Relaxed structures: P-31m PbSb2O6(11-20) on R-3c Al2O3(01-12)

1 cell of PbSb2O6(11-20) on 2 of Al2O3(01-12), with [0001] along [01-1-1]; the film is strained by +3.2% and −4.4% in the plane and −0.4% along its normal. The learned potential PET-MAD placed the film on the substrate, for up to three pairs of terminations. DFT then relaxed up to 6 Å on each side of the interface, with the rest of the substrate held and the rest of the film rigid, and the same atoms of each slab alone.

The interface (40 Al, 102 O, 7 Pb and 14 Sb atoms), relaxed in r2SCAN+rVV10:
163
Lattice="0 5.1145 0 -9.4981 0 0 0 0 50.4" pbc="T T F"
O -6.357 1.017 7.579
O -1.608 1.017 7.579
O -5.515 3.575 7.58
O -0.766 3.575 7.58
Al -4.884 0.123 7.987
Al -0.135 0.123 7.987
Al -6.988 2.68 7.987
Al -2.239 2.68 7.987
O -8.568 1.597 8.493
O -3.819 1.597 8.493
O -8.053 4.154 8.493
O -3.304 4.154 8.493
Al -7.141 0.474 9.268
Al -2.392 0.474 9.268
Al -9.48 3.032 9.269
Al -4.731 3.032 9.269
O -6.388 2.291 9.718
O -1.639 2.291 9.718
O -5.484 4.849 9.718
O -0.735 4.849 9.718
O -7.86 0.562 10.994
O -3.111 0.562 10.994
O -8.762 3.118 10.995
O -4.013 3.118 10.995
Al -7.122 2.348 11.38
Al -2.373 2.348 11.38
Al -4.75 4.905 11.381
Al -0.001 4.905 11.381
O -5.669 1.233 12.088
O -0.92 1.233 12.088
O -6.203 3.791 12.088
O -1.454 3.791 12.088
Al -7.124 0.119 12.796
Al -2.375 0.119 12.796
Al -4.749 2.676 12.796
Al 0 2.676 12.796
O -7.851 1.909 13.151
O -3.102 1.909 13.151
O -8.771 4.466 13.151
O -4.022 4.466 13.151
O -6.396 0.206 14.497
O -1.647 0.206 14.497
O -5.476 2.763 14.497
O -0.727 2.763 14.497
Al -7.124 1.996 14.852
Al -2.375 1.996 14.852
Al -4.749 4.553 14.852
Al 0 4.553 14.852
O -8.578 0.881 15.56
O -3.829 0.881 15.56
O -8.044 3.438 15.56
O -3.295 3.438 15.56
Al -4.749 2.323 16.268
Al 0 2.323 16.268
Al -7.124 4.881 16.268
Al -2.375 4.881 16.268
O -6.396 1.556 16.623
O -1.647 1.556 16.623
O -5.476 4.114 16.623
O -0.727 4.114 16.623
O -8.771 2.411 17.969
O -4.022 2.411 17.969
O -7.851 4.968 17.969
O -3.102 4.968 17.969
Al -7.124 1.643 18.324
Al -2.375 1.643 18.324
Al -4.749 4.201 18.324
Al 0 4.201 18.324
O -5.672 0.526 19.039
O -0.917 0.533 19.013
O -6.206 3.086 19.031
O -1.45 3.08 19.016
Al -4.764 1.969 19.736
Al -2.369 4.52 19.696
Al -9.488 1.969 19.753
Al -7.128 4.532 19.776
O -7.848 1.204 20.147
O -3.115 1.201 20.094
O -8.763 3.752 20.129
O -4.018 3.757 20.081
O -1.615 4.597 21.341
O -0.724 2.039 21.432
O -5.481 2.078 21.451
O -6.416 4.567 21.462
Al -2.371 1.296 21.767
Al -4.788 3.821 21.753
Al -7.141 1.314 21.901
Al -9.45 3.838 21.866
O -3.848 0.083 22.509
O -3.337 2.712 22.506
O -8.599 0.19 22.635
O -8.066 2.764 22.688
Al -2.311 4.162 22.965
Al -4.741 1.54 23.203
Al -0.144 1.634 23.275
Al -7.112 4.309 23.386
O -1.742 0.741 23.47
O -6.335 0.825 23.502
O -0.849 3.368 23.538
O -5.521 3.352 23.761
O -4.111 1.634 24.945
O -9.454 1.466 25.083
O -7.387 4.144 25.271
Sb -5.376 2.84 25.703
Pb -2.164 0.667 25.869
Sb -8.584 2.836 25.989
O -6.934 1.768 26.089
O -4.284 4.216 26.617
O -0.376 4.138 26.744
O -5.056 2.046 27.619
O -8.829 2.126 27.812
O -2.244 2.234 27.856
Pb -6.913 0.764 28.443
Sb -3.841 3.303 28.436
Sb -0.724 3.334 28.537
O -2.308 4.495 28.943
O -5.162 4.42 29.45
O -8.876 4.459 29.495
O -4.014 2.298 30.17
O -0.53 2.318 30.231
O -6.994 2.262 30.498
Pb -2.243 0.794 31.122
Sb -8.56 3.354 31.12
Sb -5.423 3.354 31.119
O -6.991 4.442 31.744
O -4.062 4.447 32.119
O -0.418 4.447 32.12
O -8.817 2.26 32.766
O -5.171 2.262 32.766
O -2.244 2.262 33.146
Pb -6.992 0.794 33.77
Sb -3.811 3.354 33.767
Sb -0.674 3.354 33.767
O -2.241 4.442 34.392
O -8.811 4.447 34.766
O -5.167 4.447 34.767
O -4.068 2.26 35.414
O -0.422 2.262 35.413
O -6.994 2.262 35.793
Pb -2.243 0.794 36.417
Sb -8.56 3.354 36.414
Sb -5.423 3.354 36.414
O -6.991 4.442 37.039
O -4.062 4.447 37.414
O -0.418 4.447 37.415
O -8.832 2.244 38.037
O -5.15 2.248 38.038
O -2.241 2.284 38.451
Pb -6.992 0.899 39.077
Sb -3.819 3.341 39.075
Sb -0.662 3.34 39.075
O -2.241 4.417 39.809
O -8.798 4.539 39.938
O -5.184 4.537 39.937
O -4.204 2.295 40.716
O -0.279 2.297 40.717
O -6.991 2.374 41.346
Sb -8.544 3.627 41.657
Sb -5.436 3.624 41.657
Pb -2.24 0.403 41.973
O -6.99 4.725 42.238
O -4.085 4.274 42.776
O -0.398 4.27 42.781

The strained slab of P-31m PbSb2O6(11-20) alone (42 O, 7 Pb and 14 Sb atoms), relaxed in r2SCAN+rVV10:
63
Lattice="0 5.1145 0 -9.4981 0 0 0 0 32" pbc="T T F"
O -4.067 2.474 7.018
O -0.37 2.474 7.016
O -6.968 2.004 7.593
Pb -2.217 1.264 7.807
Sb -8.518 3.118 8.132
Sb -5.418 3.118 8.133
O -6.968 4.375 8.419
O -4.2 4.457 9.054
O -0.235 4.458 9.055
O -8.781 2.218 9.851
O -5.154 2.218 9.852
O -2.218 2.365 9.947
Pb -6.968 0.719 10.68
Sb -3.792 3.43 10.694
Sb -0.644 3.43 10.694
O -2.218 4.506 11.285
O -8.794 4.497 11.735
O -5.141 4.496 11.734
O -3.986 2.338 12.356
O -0.453 2.34 12.357
O -6.969 2.281 12.731
Pb -2.219 0.814 13.355
Sb -8.536 3.373 13.352
Sb -5.399 3.373 13.352
O -6.966 4.461 13.977
O -4.038 4.466 14.352
O -0.394 4.466 14.353
O -8.793 2.279 14.999
O -5.146 2.281 14.999
O -2.22 2.281 15.378
Pb -6.968 0.814 16.002
Sb -3.787 3.373 16
Sb -0.65 3.373 16
O -2.217 4.461 16.624
O -8.787 4.466 16.999
O -5.143 4.466 17
O -4.044 2.279 17.646
O -0.398 2.281 17.646
O -6.969 2.281 18.026
Pb -2.219 0.814 18.649
Sb -8.536 3.373 18.647
Sb -5.399 3.373 18.647
O -6.966 4.461 19.272
O -4.038 4.466 19.646
O -0.394 4.466 19.647
O -8.808 2.263 20.27
O -5.126 2.267 20.27
O -2.217 2.304 20.684
Pb -6.967 0.918 21.309
Sb -3.795 3.36 21.308
Sb -0.638 3.359 21.308
O -2.216 4.436 22.042
O -8.773 4.558 22.171
O -5.16 4.556 22.17
O -4.18 2.314 22.948
O -0.255 2.317 22.95
O -6.967 2.393 23.578
Sb -8.52 3.646 23.89
Sb -5.412 3.643 23.889
Pb -2.216 0.422 24.206
O -6.966 4.744 24.471
O -4.061 4.293 25.009
O -0.373 4.289 25.014
